Relaxed structures: Fm-3m Ag(110) on Pbcn CaB2O4(001)

4 cells of Ag(110) on 1 of CaB2O4(001), with [001] along [010]; the film is strained by +4.8% and +0.6% in the plane and −1.9% along its normal. The learned potential PET-MAD placed the film on the substrate, for up to three pairs of terminations. DFT then relaxed up to 6 Å on each side of the interface, with the rest of the substrate held and the rest of the film rigid, and the same atoms of each slab alone.

The interface (32 Ag, 24 B, 12 Ca and 48 O atoms), relaxed in r2SCAN+rVV10:
116
Lattice="4.2764 0 0 0 11.6217 0 0 0 43.2" pbc="T T F"
O 1.143 0.951 7.286
B 1.548 2.208 7.26
O 2.939 2.421 7.286
O 0.8 3.383 7.288
B 3.686 3.597 7.258
O 3.28 4.854 7.28
Ca 3.379 0.091 8.025
Ca 1.238 5.715 8.022
O 0.584 8.207 8.219
O 2.722 9.221 8.223
B 3.49 8.093 8.526
B 1.351 9.335 8.529
O 3.035 6.958 9.025
O 0.894 10.467 9.031
O 3.296 1.006 10.097
O 1.158 4.804 10.096
B 2.865 2.239 10.319
B 0.726 3.57 10.317
O 1.483 2.417 10.459
O 3.622 3.392 10.459
Ca 3.125 5.844 11.048
Ca 0.986 11.585 11.05
O 3.606 8.224 11.745
O 1.468 9.208 11.75
B 0.714 8.051 11.85
B 2.852 9.381 11.85
O 1.151 6.813 12.009
O 3.289 10.62 12.009
O 0.988 1.002 13.148
O 3.126 4.809 13.148
B 1.423 2.235 13.349
B 3.561 3.575 13.349
O 2.809 2.413 13.481
O 0.671 3.398 13.481
Ca 3.301 0 14.104
Ca 1.163 5.811 14.104
O 0.671 8.224 14.728
O 2.809 9.209 14.728
B 3.561 8.046 14.859
B 1.423 9.386 14.859
O 3.126 6.813 15.061
O 0.988 10.62 15.061
O 3.289 1.002 16.2
O 1.151 4.809 16.2
B 2.853 2.235 16.401
B 0.715 3.575 16.401
O 1.467 2.413 16.533
O 3.605 3.398 16.533
Ca 0.975 0 17.156
Ca 3.114 5.811 17.156
O 3.605 8.224 17.78
O 1.467 9.209 17.78
B 0.715 8.046 17.911
B 2.853 9.386 17.911
O 1.151 6.813 18.113
O 3.289 10.62 18.113
O 0.973 1.005 19.25
O 3.112 4.805 19.25
B 1.407 2.238 19.452
B 3.546 3.572 19.452
O 2.792 2.414 19.584
O 0.655 3.397 19.585
Ca 3.292 0.014 20.202
Ca 1.157 5.796 20.199
O 0.645 8.23 20.795
O 2.783 9.202 20.803
B 3.54 8.044 20.939
B 1.4 9.387 20.944
O 3.115 6.806 21.155
O 0.974 10.626 21.156
O 3.334 1.046 22.296
O 1.192 4.768 22.3
B 2.888 2.252 22.606
B 0.75 3.557 22.606
O 1.502 2.402 22.785
O 3.64 3.408 22.784
Ca 3.149 5.812 23.224
Ca 0.978 11.597 23.239
O 1.496 9.184 23.643
O 3.641 8.198 23.701
B 2.88 9.357 23.816
B 0.752 8.03 23.854
O 3.294 10.594 24.036
O 1.205 6.816 24.108
Ag 2.408 1.612 26.213
Ag 2.39 4.431 26.247
Ag 2.352 7.321 26.279
Ag 2.452 10.362 26.32
Ag 0.31 0.164 27.525
Ag 0.26 3.024 27.473
Ag 0.217 5.901 27.526
Ag 0.267 8.839 27.54
Ag 2.414 1.572 28.988
Ag 2.392 4.495 29.002
Ag 2.406 7.399 29
Ag 2.4 10.288 29.019
Ag 0.266 3.034 30.348
Ag 0.264 0.125 30.379
Ag 0.267 5.945 30.38
Ag 0.265 8.842 30.392
Ag 2.403 1.582 31.799
Ag 2.403 4.487 31.799
Ag 2.403 7.392 31.799
Ag 2.403 10.298 31.799
Ag 0.265 0.133 33.178
Ag 0.265 3.038 33.178
Ag 0.265 5.944 33.178
Ag 0.265 8.849 33.178
Ag 2.401 1.582 34.675
Ag 2.401 4.487 34.675
Ag 2.401 7.392 34.675
Ag 2.401 10.298 34.675
Ag 0.261 0.128 35.92
Ag 0.261 3.033 35.92
Ag 0.261 5.939 35.92
Ag 0.261 8.844 35.92

The slab of Pbcn CaB2O4(001) alone (24 B, 12 Ca and 48 O atoms), relaxed in r2SCAN+rVV10:
84
Lattice="4.2764 0 0 0 11.6217 0 0 0 30.24" pbc="T T F"
B 1.548 2.208 6.749
B 3.686 3.597 6.747
O 1.143 0.951 6.775
O 2.939 2.421 6.775
O 0.8 3.383 6.776
O 3.28 4.854 6.769
Ca 3.379 0.091 7.514
Ca 1.238 5.715 7.511
O 0.584 8.207 7.707
O 2.722 9.221 7.711
B 3.49 8.093 8.015
B 1.351 9.335 8.018
O 3.035 6.958 8.513
O 0.894 10.467 8.519
O 3.296 1.006 9.586
O 1.158 4.804 9.585
B 2.865 2.239 9.807
B 0.726 3.57 9.806
O 1.483 2.417 9.948
O 3.622 3.392 9.948
Ca 3.125 5.844 10.537
Ca 0.986 11.585 10.539
O 3.606 8.224 11.234
O 1.468 9.208 11.239
B 0.714 8.051 11.338
B 2.852 9.381 11.339
O 1.151 6.813 11.498
O 3.289 10.62 11.498
O 0.988 1.002 12.637
O 3.126 4.809 12.637
B 1.423 2.235 12.838
B 3.561 3.575 12.838
O 2.809 2.413 12.97
O 0.671 3.398 12.97
Ca 3.301 0 13.593
Ca 1.163 5.811 13.593
O 0.671 8.224 14.217
O 2.809 9.209 14.217
B 3.561 8.046 14.348
B 1.423 9.386 14.348
O 3.126 6.813 14.55
O 0.988 10.62 14.55
O 3.289 1.002 15.689
O 1.151 4.809 15.689
B 2.853 2.235 15.89
B 0.715 3.575 15.89
O 1.467 2.413 16.021
O 3.605 3.398 16.021
Ca 0.975 0 16.645
Ca 3.114 5.811 16.645
O 3.605 8.224 17.269
O 1.467 9.209 17.269
B 0.715 8.046 17.4
B 2.853 9.386 17.4
O 1.151 6.813 17.602
O 3.289 10.62 17.602
O 0.988 0.993 18.744
O 3.126 4.817 18.744
B 1.421 2.236 18.891
B 3.559 3.574 18.891
O 2.806 2.414 18.988
O 0.668 3.397 18.989
Ca 3.285 0.038 19.69
Ca 1.146 5.772 19.69
O 0.636 8.227 20.278
O 2.774 9.206 20.277
B 3.531 8.052 20.425
B 1.393 9.381 20.425
O 3.098 6.821 20.663
O 0.96 10.611 20.664
O 3.388 1.158 21.719
O 1.249 4.653 21.719
B 2.928 2.287 22.227
B 0.79 3.525 22.227
O 1.555 2.395 22.538
O 3.694 3.416 22.538
Ca 3.024 5.909 22.73
Ca 0.886 11.524 22.731
O 0.989 6.766 23.475
B 0.584 8.022 23.482
O 3.468 8.236 23.451
O 1.33 9.198 23.452
B 2.722 9.412 23.482
O 3.127 10.668 23.476

The strained slab of Fm-3m Ag(110) alone (32 Ag atoms), relaxed in r2SCAN+rVV10:
32
Lattice="4.2764 0 0 0 11.6217 0 0 0 23.04" pbc="T T F"
Ag 2.419 1.577 6.685
Ag 2.419 4.483 6.685
Ag 2.419 7.388 6.685
Ag 2.419 10.294 6.685
Ag 0.282 0.125 7.923
Ag 0.282 3.03 7.923
Ag 0.282 5.936 7.923
Ag 0.282 8.841 7.923
Ag 2.421 1.578 9.434
Ag 2.421 4.484 9.434
Ag 2.421 7.389 9.434
Ag 2.421 10.295 9.434
Ag 0.284 0.124 10.8
Ag 0.284 3.029 10.8
Ag 0.284 5.935 10.8
Ag 0.284 8.84 10.8
Ag 2.423 1.576 12.233
Ag 2.423 4.481 12.233
Ag 2.423 7.387 12.233
Ag 2.423 10.292 12.233
Ag 0.284 0.127 13.613
Ag 0.284 3.032 13.613
Ag 0.284 5.938 13.613
Ag 0.284 8.843 13.613
Ag 2.421 1.576 15.11
Ag 2.421 4.481 15.11
Ag 2.421 7.387 15.11
Ag 2.421 10.292 15.11
Ag 0.28 0.122 16.355
Ag 0.28 3.027 16.355
Ag 0.28 5.933 16.355
Ag 0.28 8.838 16.355
